Relaxed structures from a DFT study of interstitial F in amorphous In-Ga-Zn oxide (In:Ga:Zn = 5:1:3)

They can include metastable forms and reference structures, such as a clean host or a free molecule. Learned potentials proposed many of the starting structures, and made any amorphous part.

A periodic cell (FGa8In40O96Zn24, charge -1), relaxed in r2SCAN:
169
Lattice="13.0195 0 0 0 13.0195 0 0 0 13.0195" pbc="T T T"
O 5.497 0.555 0.053
In 12.852 6.313 0.13
O 10.834 10.416 0.059
O 0.54 8.438 0.186
In 1.244 1.099 0.264
In 2.738 8.907 0.317
O 9.528 2.301 0.529
O 12.175 0.538 0.612
O 11.091 7.207 0.571
In 8.95 7.276 0.561
O 6.946 7.935 0.586
In 3.879 12.327 0.609
In 11.577 2.756 0.758
In 7.891 3.687 0.756
O 3.943 5.149 0.795
Ga 6.248 9.606 0.893
O 2.467 10.874 0.859
In 2.045 4.229 1.02
O 5.871 3.151 1.139
In 5.15 6.893 1.074
In 11.813 9.081 1.403
O 0.564 2.761 1.453
Zn 9.341 10.732 1.482
Zn 9.115 0.632 1.592
O 7.374 10.873 1.648
O 4.713 8.955 1.701
Zn 5.66 1.228 1.942
O 2.363 0.631 2.012
O 0.647 5.797 2.014
O 9.628 8.89 2.015
O 11.021 3.909 2.426
Zn 12.085 12.668 2.357
O 2.171 8.601 2.511
O 12.726 10.804 2.548
O 10.152 12.194 2.485
O 7.41 0.573 2.579
Zn 1.627 10.637 2.566
O 4.8 12.462 2.605
In 4.727 4.088 2.685
O 8.832 6.251 2.692
O 7.924 3.851 2.809
O 5.592 5.96 2.835
O 2.7 3.581 2.912
Ga 1.566 1.995 3.251
Zn 0.922 7.441 3.314
Ga 9.604 4.52 3.43
O 12.06 8.316 3.424
In 12.562 4.81 3.51
In 6.579 11.72 3.465
O 0.084 0.78 3.566
F 9.625 1.478 3.556
O 5.435 2.28 3.584
In 3.889 9.143 3.637
Zn 7.231 5.789 3.7
In 10.046 7.661 3.672
Zn 3.242 12.751 3.785
In 7.617 2.126 4.058
O 2.69 10.917 4.185
O 0.582 3.281 4.426
O 10.851 5.744 4.356
O 5.669 10.075 4.364
Zn 9.671 12.422 4.358
In 12.359 10.209 4.575
O 2.775 1.344 4.802
O 0.887 6.197 4.815
O 9.115 3.581 5.02
O 4.18 4.415 5.013
In 2.146 4.515 5.05
O 4.279 7.66 5.106
O 7.797 12.43 5.088
O 10.436 10.724 5.247
Ga 12.809 0.617 5.334
In 4.647 2.359 5.5
O 9.122 7.919 5.51
O 0.854 9.149 5.491
O 10.929 0.613 5.641
O 6.9 5.631 5.594
O 0.127 11.869 5.793
O 6.723 2.369 5.933
Zn 4.949 5.985 5.905
Zn 10.3 2.401 6
In 5.33 9.084 6.205
Zn 10.725 5.739 6.272
Zn 0.548 7.468 6.342
In 1.92 10.691 6.425
O 0.451 1.629 6.744
O 11.445 3.938 6.679
In 7.761 3.998 6.716
Zn 7.948 6.926 6.752
O 3.268 12.271 6.777
In 10.219 8.873 6.931
Ga 7.352 12.125 6.861
In 10.926 12.005 6.992
O 1.497 4.394 7.073
O 11.672 7.231 7.131
O 6.304 10.649 7.25
In 2.362 0.981 7.261
Ga 0.028 3.348 7.318
O 3.593 9.615 7.321
O 3.871 2.365 7.407
O 9.139 5.455 7.442
O 6.402 7.808 7.464
O 11.62 10.107 7.608
O 9.214 2.515 7.66
O 6.345 0.307 7.826
O 4.478 5.479 7.832
O 8.95 11.869 7.813
Zn 4.533 11.368 7.926
O 1.306 7.558 8.158
Zn 7.651 1.651 8.372
O 8.899 8.463 8.516
In 2.156 5.605 8.648
O 12.005 12.714 8.585
O 6.809 3.512 8.681
In 10.343 4.041 8.689
Zn 7.064 9.384 8.674
O 1.467 10.63 8.721
In 4.696 3.584 8.917
O 12.298 3.105 9.035
In 5.395 6.895 9.163
In 12.312 7.183 9.18
In 2.814 8.852 9.201
O 1.735 0.694 9.312
In 12.403 10.805 9.356
O 5.099 8.926 9.613
Zn 5.704 0.259 9.698
O 0.328 5.541 9.748
Ga 8.675 11.815 9.699
In 12.581 1.192 9.823
O 4.382 11.804 9.833
O 2.803 3.981 9.919
O 10.467 6.089 9.887
O 7.327 6.364 9.856
O 3.345 6.841 9.891
Ga 8.957 7.244 9.91
O 7.884 0.486 10.056
O 7.318 10.675 10.101
O 4.732 1.836 10.296
O 12.108 8.887 10.4
O 10.267 11.198 10.425
In 2.248 11.786 10.397
O 9.376 3.593 10.487
In 7.373 4.43 10.59
In 2.618 2.006 10.733
Zn 5.471 10.38 10.799
Zn 0.238 4.102 10.993
O 5.26 4.606 10.994
O 10.936 1.038 11.111
O 2.374 9.702 11.161
O 0.07 11.558 11.245
Zn 10.33 9.469 11.348
O 0.584 2.187 11.439
In 8.989 1.602 11.495
O 9.127 8.062 11.549
Zn 10.214 5.029 11.63
In 3.464 5.598 11.639
Zn 0.454 9.617 11.678
O 7.26 2.773 11.909
O 2.617 0.073 12.012
In 11.16 12.285 12.16
In 5.148 2.611 12.276
O 1.453 5.289 12.294
O 11.839 4.435 12.44
O 3.948 7.492 12.505
O 3.052 2.72 12.715
O 8.543 5.341 12.66
O 5.561 10.836 12.674
O 8.835 12.754 12.784
Zn 6.99 12.27 12.959

A periodic cell (FGa8In40O96Zn24, charge -1), relaxed in HSE06:
169
Lattice="13.0195 0 0 0 13.0195 0 0 0 13.0195" pbc="T T T"
O 5.462 0.552 0.07
O 10.834 10.422 0.065
In 1.209 1.109 0.246
In 12.857 6.314 0.151
O 0.545 8.442 0.194
In 2.742 8.905 0.32
O 9.533 2.309 0.526
O 12.166 0.539 0.604
O 11.103 7.221 0.561
In 8.963 7.276 0.56
O 6.961 7.923 0.607
In 7.892 3.688 0.737
In 3.822 12.394 0.659
In 11.568 2.776 0.768
O 3.939 5.159 0.784
Ga 6.263 9.599 0.902
O 2.512 10.859 0.871
In 2.05 4.216 1.001
O 5.878 3.158 1.114
In 5.156 6.899 1.075
O 0.555 2.769 1.417
In 11.813 9.086 1.401
Zn 9.345 10.731 1.513
Zn 9.102 0.632 1.592
O 4.736 8.939 1.714
O 7.375 10.861 1.685
Zn 5.668 1.239 1.949
O 2.353 0.622 1.967
O 0.644 5.79 2.019
O 9.643 8.881 2.02
O 11.033 3.903 2.444
Zn 12.098 12.678 2.358
O 2.188 8.59 2.511
O 10.156 12.213 2.486
O 7.407 0.587 2.6
In 4.716 4.092 2.643
Zn 1.631 10.615 2.56
O 12.731 10.806 2.554
O 4.802 12.483 2.633
O 8.849 6.26 2.721
O 7.946 3.862 2.781
O 5.59 5.943 2.816
O 2.712 3.56 2.869
Ga 1.605 1.987 3.252
Zn 0.921 7.438 3.307
Ga 9.616 4.539 3.425
O 12.065 8.332 3.414
In 12.574 4.806 3.509
In 6.57 11.718 3.473
O 0.113 0.785 3.575
F 9.603 1.472 3.61
O 5.439 2.329 3.569
In 3.898 9.138 3.632
Zn 7.225 5.784 3.687
In 10.068 7.665 3.677
Zn 3.259 12.72 3.834
In 7.606 2.17 4.036
O 2.689 10.892 4.187
O 0.615 3.297 4.406
O 10.881 5.751 4.352
O 5.648 10.086 4.377
Zn 9.666 12.422 4.364
In 12.363 10.224 4.575
O 2.807 1.347 4.77
O 0.896 6.206 4.82
O 9.108 3.61 5.008
O 4.143 4.428 5.012
In 2.13 4.531 5.08
O 4.284 7.672 5.104
O 7.789 12.381 5.088
O 10.463 10.752 5.245
Ga 12.827 0.615 5.341
In 4.639 2.389 5.476
O 9.171 7.923 5.521
O 0.823 9.165 5.525
O 6.899 5.63 5.589
O 10.957 0.623 5.662
O 0.144 11.87 5.792
O 6.712 2.392 5.902
Zn 4.949 5.986 5.899
Zn 10.291 2.411 5.981
In 5.312 9.09 6.207
Zn 10.73 5.733 6.271
Zn 0.557 7.471 6.36
In 1.907 10.689 6.439
O 0.494 1.643 6.73
O 11.447 3.933 6.678
In 7.756 3.999 6.704
Zn 7.949 6.93 6.729
O 3.241 12.271 6.779
Ga 7.347 12.111 6.86
In 10.238 8.843 6.972
In 10.919 12.011 6.995
O 1.476 4.414 7.089
O 11.681 7.22 7.161
O 6.287 10.648 7.245
In 2.375 0.982 7.296
Ga 0.023 3.343 7.327
O 3.576 9.611 7.325
O 3.873 2.367 7.385
O 9.134 5.445 7.433
O 6.396 7.811 7.447
O 9.198 2.527 7.638
O 11.585 10.124 7.629
O 6.354 0.306 7.818
O 4.488 5.477 7.838
O 8.948 11.884 7.809
Zn 4.512 11.356 7.924
O 1.314 7.546 8.183
Zn 7.655 1.65 8.374
O 8.891 8.437 8.518
O 12.009 12.713 8.586
O 6.79 3.508 8.666
In 10.326 4.03 8.676
In 2.148 5.598 8.674
Zn 7.062 9.382 8.658
O 1.466 10.629 8.735
In 4.683 3.58 8.908
O 12.268 3.087 9.022
In 5.397 6.894 9.144
In 12.313 7.164 9.197
In 2.816 8.842 9.208
O 1.736 0.691 9.323
In 12.409 10.808 9.352
O 5.089 8.91 9.607
Zn 5.684 0.257 9.674
Ga 8.675 11.822 9.693
In 12.567 1.193 9.822
O 0.323 5.53 9.757
O 4.371 11.796 9.83
O 2.802 3.964 9.902
O 10.459 6.082 9.88
O 7.313 6.349 9.868
O 3.357 6.825 9.896
Ga 8.946 7.227 9.918
O 7.899 0.493 10.05
O 7.317 10.683 10.069
O 4.723 1.834 10.29
O 12.109 8.88 10.381
O 10.256 11.201 10.433
In 2.246 11.778 10.408
O 9.361 3.592 10.47
In 7.354 4.405 10.56
In 2.616 2.003 10.735
Zn 5.482 10.373 10.791
Zn 0.241 4.109 11.021
O 5.252 4.585 10.998
O 10.927 1.018 11.106
O 2.372 9.694 11.154
O 0.059 11.54 11.242
Zn 10.332 9.468 11.348
O 0.581 2.186 11.419
In 8.989 1.594 11.501
O 9.132 8.054 11.548
Zn 10.207 5.019 11.619
In 3.478 5.605 11.648
Zn 0.455 9.595 11.663
O 7.266 2.774 11.899
O 2.582 0.072 12.016
In 11.162 12.276 12.155
In 5.151 2.607 12.264
O 1.46 5.305 12.304
O 11.834 4.446 12.452
O 3.944 7.493 12.523
O 3.06 2.728 12.692
O 8.566 5.343 12.686
O 5.609 10.809 12.666
O 8.805 12.773 12.789
Zn 6.965 12.262 12.968
